Relaxed structures: P21 HfZrO4(10-2) [ferroelectric hafnia (210)] on C2/c Ta2O5(100)

1 cell of HfZrO4(10-2) on 2 of Ta2O5(100), with [010] along [010]; the film is strained by −3.0% and −4.4% in the plane and +2.9% along its normal. The learned potential PET-MAD placed the film on the substrate, for up to three pairs of terminations. DFT then relaxed up to 6 Å on each side of the interface, with the rest of the substrate held and the rest of the film rigid, and the same atoms of each slab alone.

The strained slab of P21 HfZrO4(10-2) [ferroelectric hafnia (210)] alone (16 Hf, 64 O and 16 Zr atoms), relaxed in r2SCAN+rVV10:
96
Lattice="4.8378 0 0 0 11.0218 0 0 0 32" pbc="T T F"
O 2.945 4.692 6.712
O 3.345 9.729 6.709
Hf 1.742 8.621 7.092
Zr 3.85 3.03 7.312
O 2.669 1.419 7.491
O 0.51 6.995 7.602
O 0.251 1.333 7.668
O 2.916 7.317 7.851
O 0.756 3.743 8.042
Zr 1.781 5.503 8.151
Hf 3.875 10.905 8.282
O 1.008 9.817 8.375
Hf 1.473 2.006 9.157
O 3.21 3.284 9.198
Zr 4.148 7.406 9.49
O 3.463 9.319 9.612
O 2.889 5.764 9.876
O 2.779 0.663 10.03
O 0.478 5.662 10.039
O 0.334 0.486 10.144
O 1.119 8.015 10.376
Zr 1.623 9.933 10.54
O 0.952 3.12 10.802
Hf 4.052 4.238 10.836
Hf 1.646 6.431 11.618
O 3.521 7.439 11.611
Zr 4.035 0.726 11.885
O 3.437 2.626 12.01
O 2.818 10.079 12.255
O 2.837 4.956 12.436
O 0.417 10.003 12.377
O 0.398 4.884 12.556
O 1.045 1.321 12.799
Zr 1.622 3.225 12.915
O 1.047 7.523 13.196
Hf 4.032 8.551 13.202
O 3.465 0.752 14.015
Hf 1.612 10.745 14.008
Zr 4.04 5.052 14.296
O 3.465 6.953 14.413
O 2.817 3.392 14.653
O 0.417 3.318 14.772
O 2.837 9.292 14.831
O 0.398 9.22 14.952
O 1.045 5.657 15.194
Zr 1.622 7.561 15.31
O 1.047 0.837 15.592
Hf 4.032 1.865 15.598
Hf 1.612 4.06 16.403
O 3.465 5.088 16.41
Zr 4.04 9.388 16.692
O 3.465 0.268 16.809
O 2.817 7.728 17.048
O 2.837 2.606 17.227
O 0.417 7.654 17.168
O 0.398 2.534 17.347
O 1.045 9.993 17.59
Zr 1.622 0.876 17.706
O 1.047 5.173 17.987
Hf 4.032 6.201 17.993
Hf 1.612 8.396 18.799
O 3.465 9.424 18.806
Zr 4.04 2.702 19.087
O 3.465 4.604 19.204
O 2.817 1.042 19.444
O 0.417 0.968 19.563
O 2.837 6.943 19.622
O 0.398 6.871 19.743
O 1.01 3.301 19.999
Zr 1.617 5.199 20.118
O 1.091 9.503 20.395
Hf 4.067 10.515 20.385
Hf 1.635 1.685 21.162
O 3.364 2.812 21.2
Zr 4.045 7.017 21.453
O 3.519 8.928 21.615
O 2.753 5.446 21.857
O 2.897 0.261 21.964
O 0.362 5.265 21.969
O 0.468 0.162 22.131
O 1.024 7.637 22.405
Zr 1.73 9.544 22.516
O 0.788 2.639 22.801
Hf 3.892 3.923 22.844
O 3.406 7.137 23.627
Hf 1.461 6.042 23.718
Zr 4.194 0.425 23.855
O 3.177 2.185 23.962
O 0.508 9.639 24.163
O 2.673 4.589 24.339
O 2.935 9.959 24.407
O 0.251 4.511 24.506
Zr 1.429 2.894 24.68
Hf 4.173 8.324 24.901
O 0.533 1.243 25.297
O 0.923 7.203 25.306
